Relaxed surfaces of Zr3ZnGa3 (C2/m)

Miller indices refer to the conventional cell with roughly a = 10.3 Å, b = 4.0 Å, c = 13.4 Å, beta = 109.1°. A slab's termination, or an adsorbate's site, needn't be the most stable one. Unless it was free, the lattice is the bulk crystal's, which may come from another functional.

A (010) slab (30 Ga, 10 Zn and 30 Zr atoms), relaxed in RPBE:
70
Lattice="10.3524 0 0 -4.3908 12.7065 0 0 0 23.1158" pbc="T T F"
Zn 6.039 5.006 7.243
Ga 1.706 5.637 7.184
Ga 4.255 7.069 7.184
Zn -0.078 7.701 7.243
Ga 6.07 0.925 7.548
Zr -1.209 5.042 7.539
Zr 7.171 7.665 7.539
Ga -0.109 11.782 7.548
Ga 4.435 2.913 7.615
Ga 1.527 9.793 7.615
Zr 8.963 0.815 7.739
Zr -3.001 11.892 7.739
Zr 1.474 2.785 7.776
Zr 4.487 9.922 7.776
Zr 3.712 4.815 9.429
Zr 2.25 7.891 9.429
Zr 6.679 2.825 9.503
Ga -0.845 2.963 9.479
Zn 0.762 5.007 9.525
Ga 7.01 5.713 9.529
Ga -1.048 6.994 9.529
Zn 5.2 7.7 9.525
Ga 6.807 9.743 9.479
Zr -0.717 9.881 9.503
Zr 3.658 0.966 9.564
Zr 2.304 11.74 9.564
Ga 0.825 0.971 9.729
Ga 5.136 11.736 9.729
Ga 6.006 0.97 11.558
Zr 8.827 1.09 11.558
Zr 1.487 2.949 11.558
Ga 4.315 2.914 11.558
Zr -1.489 4.766 11.558
Zn 5.867 4.877 11.558
Ga 1.843 5.815 11.558
Ga 4.119 6.891 11.558
Zn 0.094 7.829 11.558
Zr 7.45 7.941 11.558
Ga 1.647 9.793 11.558
Zr 4.474 9.757 11.558
Zr -2.866 11.617 11.558
Ga -0.044 11.737 11.558
Ga 0.825 0.971 13.387
Ga 5.136 11.736 13.387
Zr 3.658 0.966 13.551
Zr 6.679 2.825 13.613
Ga -0.845 2.963 13.637
Zn 0.762 5.007 13.59
Ga 7.01 5.713 13.587
Ga -1.048 6.994 13.587
Zn 5.2 7.7 13.59
Ga 6.807 9.743 13.637
Zr -0.717 9.881 13.613
Zr 2.304 11.74 13.551
Zr 3.712 4.815 13.687
Zr 2.25 7.891 13.687
Zr 1.474 2.785 15.339
Zr 4.487 9.922 15.339
Zr 8.963 0.815 15.377
Zr -3.001 11.892 15.377
Ga 4.435 2.913 15.501
Ga 1.527 9.793 15.501
Ga 6.07 0.925 15.568
Zr -1.209 5.042 15.577
Zr 7.171 7.665 15.577
Ga -0.109 11.782 15.568
Zn 6.039 5.006 15.873
Ga 1.706 5.637 15.932
Ga 4.255 7.069 15.932
Zn -0.078 7.701 15.873

A (010) slab with H added as an adsorbate (30 Ga, 1 H, 10 Zn and 30 Zr atoms), relaxed in RPBE with the first 42 atoms held:
71
Lattice="10.3524 0 0 -4.3908 12.7065 0 0 0 23.1158" pbc="T T F"
Ga 1.706 5.637 5.934
Ga 4.255 7.069 5.934
Zn 6.039 5.006 5.993
Zn -0.078 7.701 5.993
Ga 6.07 0.925 6.298
Zr -1.209 5.042 6.289
Zr 7.171 7.665 6.289
Ga -0.109 11.782 6.298
Ga 4.435 2.913 6.365
Ga 1.527 9.793 6.365
Zr 8.963 0.815 6.489
Zr 1.474 2.785 6.526
Zr 4.487 9.922 6.526
Zr -3.001 11.892 6.489
Ga -0.845 2.963 8.229
Zr 3.712 4.815 8.179
Zr 2.25 7.891 8.179
Ga 6.807 9.743 8.229
Zr 3.658 0.966 8.314
Zr 6.679 2.825 8.253
Zn 0.762 5.007 8.275
Ga 7.01 5.713 8.279
Ga -1.048 6.994 8.279
Zn 5.2 7.7 8.275
Zr -0.717 9.881 8.253
Zr 2.304 11.74 8.314
Ga 0.825 0.971 8.479
Ga 5.136 11.736 8.479
Ga 6.006 0.97 10.308
Zr 8.827 1.09 10.308
Zr 1.487 2.949 10.308
Ga 4.315 2.914 10.308
Zr -1.489 4.766 10.308
Zn 5.867 4.877 10.308
Ga 1.843 5.815 10.308
Ga 4.119 6.891 10.308
Zn 0.094 7.829 10.308
Zr 7.45 7.941 10.308
Ga 1.647 9.793 10.308
Zr 4.474 9.757 10.308
Zr -2.866 11.617 10.308
Ga -0.044 11.737 10.308
Ga 5.152 11.738 12.091
Ga 0.848 0.964 12.156
Zr 3.676 0.98 12.302
Zr 6.67 2.851 12.349
Zn 0.751 4.988 12.334
Ga 6.998 5.731 12.337
Ga -1.05 6.99 12.328
Zn 5.173 7.729 12.35
Zr 2.325 11.742 12.313
Ga -0.859 2.942 12.412
Zr 3.703 4.817 12.431
Zr 2.214 7.861 12.436
Ga 6.806 9.741 12.363
Zr -0.712 9.874 12.369
Zr 8.985 0.743 14.141
Zr 1.488 2.8 14.091
Zr 4.528 10.004 14.12
Zr -3.022 11.83 14.131
Ga 1.548 9.792 14.243
Ga 6.087 0.946 14.302
Ga 4.444 2.929 14.258
Zr -1.219 5.052 14.32
Zr 7.175 7.69 14.317
Ga -0.105 11.793 14.291
Zn 6.01 5.048 14.624
Zn -0.083 7.708 14.62
Ga 1.703 5.645 14.671
Ga 4.232 7.135 14.684
H 5.431 11.711 15.145

A (010) slab with H added as an adsorbate (30 Ga, 1 H, 10 Zn and 30 Zr atoms), relaxed in RPBE with the first 42 atoms held:
71
Lattice="10.3524 0 0 -4.3908 12.7065 0 0 0 23.1158" pbc="T T F"
Ga 1.706 5.637 5.934
Ga 4.255 7.069 5.934
Zn 6.039 5.006 5.993
Zn -0.078 7.701 5.993
Ga 6.07 0.925 6.298
Zr -1.209 5.042 6.289
Zr 7.171 7.665 6.289
Ga -0.109 11.782 6.298
Ga 4.435 2.913 6.365
Ga 1.527 9.793 6.365
Zr 8.963 0.815 6.489
Zr 1.474 2.785 6.526
Zr 4.487 9.922 6.526
Zr -3.001 11.892 6.489
Ga -0.845 2.963 8.229
Zr 3.712 4.815 8.179
Zr 2.25 7.891 8.179
Ga 6.807 9.743 8.229
Zr 3.658 0.966 8.314
Zr 6.679 2.825 8.253
Zn 0.762 5.007 8.275
Ga 7.01 5.713 8.279
Ga -1.048 6.994 8.279
Zn 5.2 7.7 8.275
Zr -0.717 9.881 8.253
Zr 2.304 11.74 8.314
Ga 0.825 0.971 8.479
Ga 5.136 11.736 8.479
Ga 6.006 0.97 10.308
Zr 8.827 1.09 10.308
Zr 1.487 2.949 10.308
Ga 4.315 2.914 10.308
Zr -1.489 4.766 10.308
Zn 5.867 4.877 10.308
Ga 1.843 5.815 10.308
Ga 4.119 6.891 10.308
Zn 0.094 7.829 10.308
Zr 7.45 7.941 10.308
Ga 1.647 9.793 10.308
Zr 4.474 9.757 10.308
Zr -2.866 11.617 10.308
Ga -0.044 11.737 10.308
Ga 0.836 0.97 12.156
Ga 5.125 11.736 12.156
Zr 3.661 0.974 12.305
Zr 6.669 2.844 12.348
Zn 0.756 5.006 12.325
Ga 7.014 5.716 12.332
Ga -1.052 6.991 12.332
Zn 5.206 7.7 12.325
Zr -0.707 9.863 12.348
Zr 2.301 11.733 12.305
Ga -0.854 2.962 12.385
Zr 3.711 4.818 12.436
Zr 2.251 7.888 12.436
Ga 6.816 9.744 12.385
Zr 8.984 0.841 14.139
Zr 1.499 2.853 14.055
Zr 4.463 9.854 14.055
Zr -3.022 11.866 14.139
Ga 6.077 0.929 14.281
Ga 4.435 2.909 14.258
Zr -1.203 5.041 14.319
Zr 7.164 7.665 14.319
Ga 1.527 9.798 14.258
Ga -0.115 11.778 14.281
Zn 6.039 4.996 14.613
Zn -0.077 7.711 14.613
Ga 1.711 5.657 14.66
Ga 4.251 7.049 14.66
H 0 0 15.408
